Relaxed structures from a DFT study of CHCCHC adsorbed on Ni/Si-terminated NiSi(010) (axes b < a < c)

They can include metastable forms and reference structures, such as a clean host or a free molecule. Learned potentials proposed many of the starting structures, and made any amorphous part.

A slab (C4H2Ni40Si40), relaxed in rev-vdW-DF2 with the first 32 atoms held:
86
Lattice="11.2008 0 0 -5.6004 10.3126 0 0 0 22.5" pbc="T T F"
Ni 1.742 0.04 6
Ni 7.342 0.04 6
Si -0.473 0.931 6
Si 5.128 0.931 6
Ni 1.058 2.618 6
Ni 6.659 2.618 6
Si 3.273 3.509 6
Si 8.873 3.509 6
Ni 1.742 5.196 6
Ni 7.343 5.196 6
Si -0.473 6.087 6
Si 5.128 6.087 6
Ni 1.058 7.774 6
Ni 6.659 7.774 6
Si -2.328 8.666 6
Si 3.273 8.666 6
Si 2.328 1.647 7.682
Si 7.928 1.647 7.682
Ni -1.058 2.538 7.682
Ni 4.542 2.538 7.682
Si 0.473 4.225 7.682
Si 6.073 4.225 7.682
Ni -1.742 5.117 7.682
Ni 3.858 5.117 7.682
Si -3.273 6.803 7.682
Si 2.328 6.803 7.682
Ni -1.058 7.695 7.682
Ni 4.542 7.695 7.682
Si 0.473 9.382 7.682
Si 6.073 9.382 7.682
Ni -1.742 10.273 7.682
Ni 3.858 10.273 7.682
Ni 1.775 0.057 9.344
Ni 7.318 0.05 9.334
Si -0.417 0.948 9.31
Ni 6.619 2.639 9.305
Si 8.859 3.558 9.339
Ni 6.664 7.766 9.329
Si 3.232 8.655 9.311
Si 5.092 0.944 9.371
Ni 1.066 2.646 9.35
Si 3.273 3.518 9.364
Ni 1.745 5.196 9.411
Ni 7.329 5.213 9.422
Si -0.453 6.072 9.377
Si 5.122 6.061 9.354
Ni 1.067 7.782 9.415
Si -2.323 8.675 9.352
Si 7.903 1.686 10.923
Ni -1.074 2.531 10.928
Ni 4.556 7.678 10.936
Si 6.042 9.395 10.927
Ni 3.871 10.287 10.877
Si 6.007 4.169 11.033
Ni -1.032 7.722 11.022
Si 2.259 1.63 11.085
Ni 4.455 2.512 11.081
Si 0.521 4.114 11.142
Ni -1.673 5.133 11.109
Ni 3.865 5.099 11.118
Si -3.247 6.841 11.054
Si 2.412 6.819 11.079
Si 0.494 9.433 11.071
Ni -1.753 10.281 11.081
Ni 7.327 5.202 12.48
Ni 7.526 0.168 12.598
Ni 6.672 2.653 12.553
Ni 1.762 5.249 12.606
Si -0.288 6.184 12.636
Ni 1.217 7.908 12.575
Ni 6.611 7.855 12.647
Ni -3.921 10.296 12.594
Si 5.29 0.887 12.685
Si 3.048 3.417 12.711
Si 8.815 3.482 12.688
Si -2.361 8.629 12.674
Si 3.421 8.775 12.693
Ni 0.975 2.372 12.808
Si 5.196 6.013 12.75
Si 9.695 1.237 12.878
C 0.12 0.741 13.608
C 5.001 8.588 13.809
C 5.336 7.245 14.166
C 5.872 9.74 14.166
H -4.597 9.542 14.964
H 5.904 7.016 15.076

A slab (C4H2Ni40Si40), relaxed in rev-vdW-DF2 with the first 32 atoms held:
86
Lattice="11.2008 0 0 -5.6004 10.3126 0 0 0 22.5" pbc="T T F"
Ni 1.742 0.04 6
Ni 7.342 0.04 6
Si -0.473 0.931 6
Si 5.128 0.931 6
Ni 1.058 2.618 6
Ni 6.659 2.618 6
Si 3.273 3.509 6
Si 8.873 3.509 6
Ni 1.742 5.196 6
Ni 7.343 5.196 6
Si -0.473 6.087 6
Si 5.128 6.087 6
Ni 1.058 7.774 6
Ni 6.659 7.774 6
Si -2.328 8.666 6
Si 3.273 8.666 6
Si 2.328 1.647 7.682
Si 7.928 1.647 7.682
Ni -1.058 2.538 7.682
Ni 4.542 2.538 7.682
Si 0.473 4.225 7.682
Si 6.073 4.225 7.682
Ni -1.742 5.117 7.682
Ni 3.858 5.117 7.682
Si -3.273 6.803 7.682
Si 2.328 6.803 7.682
Ni -1.058 7.695 7.682
Ni 4.542 7.695 7.682
Si 0.473 9.382 7.682
Si 6.073 9.382 7.682
Ni -1.742 10.273 7.682
Ni 3.858 10.273 7.682
Si -0.455 0.923 9.34
Ni 6.65 2.621 9.332
Si 8.849 3.508 9.335
Ni 1.763 5.194 9.336
Si -0.456 6.123 9.339
Si 5.147 6.058 9.341
Ni 6.648 7.787 9.343
Si 3.251 8.665 9.325
Ni 1.733 0.055 9.408
Ni 7.346 0.05 9.352
Si 5.125 0.94 9.355
Ni 1.063 2.626 9.364
Si 3.3 3.519 9.371
Ni 7.34 5.209 9.383
Ni 1.062 7.804 9.397
Si -2.339 8.691 9.359
Ni 4.529 7.647 10.944
Si 7.931 1.633 11.021
Si 2.36 1.68 11.046
Ni -1.086 2.526 10.988
Si 0.431 4.236 10.985
Si 6.096 4.165 11.048
Ni -1.738 5.144 10.955
Si 2.359 6.735 11.007
Si -3.283 6.851 11.046
Ni -1.108 7.741 11.038
Ni 3.874 10.237 10.982
Ni 3.899 0.001 11.076
Ni 4.548 2.53 11.072
Ni 3.922 5.107 11.099
Si 0.495 9.448 11.084
Si 6.023 9.355 11.072
Ni 0.996 7.751 12.439
Ni 1.667 0.151 12.537
Ni 7.409 5.204 12.498
Ni 1.033 2.702 12.555
Ni 6.753 2.658 12.626
Ni 1.691 5.207 12.552
Si -0.446 6.031 12.643
Si 3.111 8.461 12.606
Si -2.472 8.729 12.648
Ni 7.554 0.08 12.725
Si 5.335 0.899 12.71
Si -0.51 1.07 12.722
Si 3.172 3.498 12.694
Si 8.905 3.511 12.669
Si 5.287 5.981 12.745
Ni 6.636 7.819 12.666
C 9.308 0.18 13.645
C 4.264 8.219 14.063
C 5.149 7.138 14.203
C 4.341 9.557 14.512
H 5.75 7.01 15.113
H 5.108 9.887 15.228

A slab (C4H2Ni40Si40), relaxed in rev-vdW-DF2 with the first 32 atoms held:
86
Lattice="11.2008 0 0 -5.6004 10.3126 0 0 0 22.5" pbc="T T F"
Ni 1.742 0.04 6
Ni 7.342 0.04 6
Si -0.473 0.931 6
Si 5.128 0.931 6
Ni 1.058 2.618 6
Ni 6.659 2.618 6
Si 3.273 3.509 6
Si 8.873 3.509 6
Ni 1.742 5.196 6
Ni 7.343 5.196 6
Si -0.473 6.087 6
Si 5.128 6.087 6
Ni 1.058 7.774 6
Ni 6.659 7.774 6
Si -2.328 8.666 6
Si 3.273 8.666 6
Si 2.328 1.647 7.682
Si 7.928 1.647 7.682
Ni -1.058 2.538 7.682
Ni 4.542 2.538 7.682
Si 0.473 4.225 7.682
Si 6.073 4.225 7.682
Ni -1.742 5.117 7.682
Ni 3.858 5.117 7.682
Si -3.273 6.803 7.682
Si 2.328 6.803 7.682
Ni -1.058 7.695 7.682
Ni 4.542 7.695 7.682
Si 0.473 9.382 7.682
Si 6.073 9.382 7.682
Ni -1.742 10.273 7.682
Ni 3.858 10.273 7.682
Ni 7.31 0.056 9.334
Si -0.435 0.978 9.312
Si 5.115 0.965 9.347
Ni 1.065 2.655 9.35
Ni 6.639 2.65 9.319
Si 3.195 8.647 9.277
Ni 1.772 0.081 9.358
Si 8.891 3.522 9.369
Si 3.3 3.556 9.375
Ni 1.736 5.192 9.399
Ni 7.356 5.195 9.397
Si -0.476 6.047 9.391
Si 5.145 6.045 9.357
Ni 1.041 7.765 9.399
Ni 6.673 7.764 9.351
Si -2.328 8.674 9.355
Ni 3.834 10.261 10.835
Ni 4.534 7.691 10.858
Si 5.995 9.429 10.885
Ni 3.851 0.023 11.032
Si 7.883 1.678 10.966
Si 2.385 6.776 11.049
Ni -1.049 7.694 11.012
Si 2.312 1.732 11.059
Ni -1.079 2.487 11.051
Ni 4.519 2.561 11.066
Si 0.52 4.098 11.14
Si 6.089 4.201 11.069
Ni -1.707 5.068 11.13
Si -3.237 6.785 11.066
Si 0.463 9.428 11.05
Ni 3.946 5.156 11.174
Ni 1.693 0.076 12.506
Ni 1.08 7.824 12.505
Ni 6.645 7.931 12.505
Ni 7.498 0.125 12.596
Ni 6.667 2.642 12.611
Ni 1.76 5.222 12.608
Ni 7.301 5.237 12.623
Si 3.214 8.607 12.618
Si -2.365 8.702 12.603
Si 5.272 0.878 12.683
Si 3.216 3.507 12.723
Si -0.348 6.087 12.663
Si 8.799 3.41 12.774
Si 9.787 0.959 12.873
Ni 1.176 2.535 12.867
Si 5.186 6.205 12.875
C 4.75 7.98 13.534
C 0.021 0.074 13.789
C 0.989 1.067 14.121
C 5.65 8.934 14.117
H 6.347 8.631 14.912
H 1.68 0.917 14.966

A slab (C4H2Ni40Si40), relaxed in rev-vdW-DF2 with the first 32 atoms held:
86
Lattice="11.2008 0 0 -5.6004 10.3126 0 0 0 22.5" pbc="T T F"
Ni 1.742 0.04 6
Ni 7.342 0.04 6
Si -0.473 0.931 6
Si 5.128 0.931 6
Ni 1.058 2.618 6
Ni 6.659 2.618 6
Si 3.273 3.509 6
Si 8.873 3.509 6
Ni 1.742 5.196 6
Ni 7.343 5.196 6
Si -0.473 6.087 6
Si 5.128 6.087 6
Ni 1.058 7.774 6
Ni 6.659 7.774 6
Si -2.328 8.666 6
Si 3.273 8.666 6
Si 2.328 1.647 7.682
Si 7.928 1.647 7.682
Ni -1.058 2.538 7.682
Ni 4.542 2.538 7.682
Si 0.473 4.225 7.682
Si 6.073 4.225 7.682
Ni -1.742 5.117 7.682
Ni 3.858 5.117 7.682
Si -3.273 6.803 7.682
Si 2.328 6.803 7.682
Ni -1.058 7.695 7.682
Ni 4.542 7.695 7.682
Si 0.473 9.382 7.682
Si 6.073 9.382 7.682
Ni -1.742 10.273 7.682
Ni 3.858 10.273 7.682
Ni 1.747 0.029 9.347
Si 5.165 0.955 9.309
Ni 6.67 2.64 9.347
Si 3.259 3.5 9.338
Ni 1.733 5.212 9.341
Si 5.157 6.066 9.329
Si 3.247 8.667 9.334
Ni 7.369 0.056 9.352
Si -0.485 0.96 9.351
Ni 1.039 2.64 9.357
Si 8.896 3.544 9.376
Ni 7.356 5.221 9.398
Si -0.496 6.106 9.392
Ni 1.042 7.78 9.398
Ni 6.67 7.765 9.357
Si -2.331 8.623 9.374
Ni 4.51 7.643 10.941
Si 5.992 9.368 10.927
Ni -1.72 10.268 10.893
Si 2.359 1.665 10.972
Si 7.943 1.661 11.026
Ni 4.52 2.498 11.049
Si 0.479 4.24 11.039
Si 6.057 4.17 11.022
Ni 3.853 5.077 10.958
Si 0.451 9.409 10.988
Ni 3.875 10.279 11.035
Ni -1.087 2.571 11.082
Ni -1.722 5.157 11.128
Si 2.357 6.795 11.064
Si -3.291 6.894 11.165
Ni -1.106 7.719 11.161
Ni 1.772 0.051 12.414
Ni 7.349 0.071 12.497
Ni 1.087 2.627 12.526
Ni 6.618 2.591 12.585
Ni 1.798 5.205 12.598
Ni 7.295 5.217 12.557
Si 5.154 5.945 12.602
Ni 1.091 7.867 12.567
Si -0.396 0.901 12.697
Si 3.232 3.446 12.711
Si 8.721 3.481 12.693
Si -0.301 6.077 12.698
Ni 6.429 7.856 12.657
Si 3.275 8.704 12.714
Si 5.192 0.792 12.772
Si -1.749 9.071 12.959
C -3.443 8.872 13.697
C 4.699 8.671 13.985
C 5.519 9.798 13.983
C -4.229 9.829 14.377
H 4.832 7.896 14.751
H 1.735 0.24 15.117

A slab (C4H2Ni40Si40), relaxed in rev-vdW-DF2 with the first 32 atoms held:
86
Lattice="11.2008 0 0 -5.6004 10.3126 0 0 0 22.5" pbc="T T F"
Ni 1.742 0.04 6
Ni 7.342 0.04 6
Si -0.473 0.931 6
Si 5.128 0.931 6
Ni 1.058 2.618 6
Ni 6.659 2.618 6
Si 3.273 3.509 6
Si 8.873 3.509 6
Ni 1.742 5.196 6
Ni 7.343 5.196 6
Si -0.473 6.087 6
Si 5.128 6.087 6
Ni 1.058 7.774 6
Ni 6.659 7.774 6
Si -2.328 8.666 6
Si 3.273 8.666 6
Si 2.328 1.647 7.682
Si 7.928 1.647 7.682
Ni -1.058 2.538 7.682
Ni 4.542 2.538 7.682
Si 0.473 4.225 7.682
Si 6.073 4.225 7.682
Ni -1.742 5.117 7.682
Ni 3.858 5.117 7.682
Si -3.273 6.803 7.682
Si 2.328 6.803 7.682
Ni -1.058 7.695 7.682
Ni 4.542 7.695 7.682
Si 0.473 9.382 7.682
Si 6.073 9.382 7.682
Ni -1.742 10.273 7.682
Ni 3.858 10.273 7.682
Ni 6.661 2.61 9.333
Si 3.218 3.508 9.298
Si 8.856 3.517 9.338
Ni 7.36 5.239 9.34
Si 5.136 6.133 9.33
Ni 1.049 7.794 9.333
Ni 1.74 0.038 9.403
Ni 7.351 0.039 9.383
Si -0.464 0.895 9.374
Si 5.139 0.887 9.358
Ni 1.054 2.61 9.396
Ni 1.723 5.213 9.36
Si -0.485 6.118 9.351
Ni 6.654 7.808 9.355
Si -2.314 8.703 9.37
Si 3.284 8.673 9.37
Ni 4.546 2.534 10.871
Si 6.045 4.247 10.907
Ni 3.846 5.115 10.938
Si 7.941 1.649 11.047
Ni -1.056 2.524 10.984
Si 0.426 4.252 11.026
Ni -1.763 5.152 11.018
Si 2.293 6.829 11.028
Si 0.478 9.358 11.047
Si 2.39 1.64 11.069
Si -3.291 6.854 11.053
Ni -1.093 7.713 11.055
Ni 4.505 7.704 11.092
Si 6.126 9.28 11.142
Ni 3.876 10.259 11.101
Ni -1.673 10.305 11.163
Ni 1.078 2.679 12.524
Ni 1.766 5.232 12.546
Ni 1.767 0.071 12.618
Ni 7.242 0.131 12.604
Ni 6.65 2.737 12.561
Si 3.243 3.498 12.634
Si 8.873 3.484 12.628
Ni 7.369 5.183 12.557
Ni 1.028 7.809 12.613
Si -0.349 0.932 12.657
Si -0.382 6.039 12.684
Si 4.917 6.077 12.659
Si -2.413 8.64 12.706
Si 3.11 8.69 12.73
Si 5.124 1.037 12.882
Ni 6.708 7.61 12.855
C 4.745 2.792 13.58
C 5.801 5.071 13.935
C 5.708 3.635 14.239
C 6.692 6.152 14.222
H 6.344 3.235 15.04
H 7.364 6.181 15.093
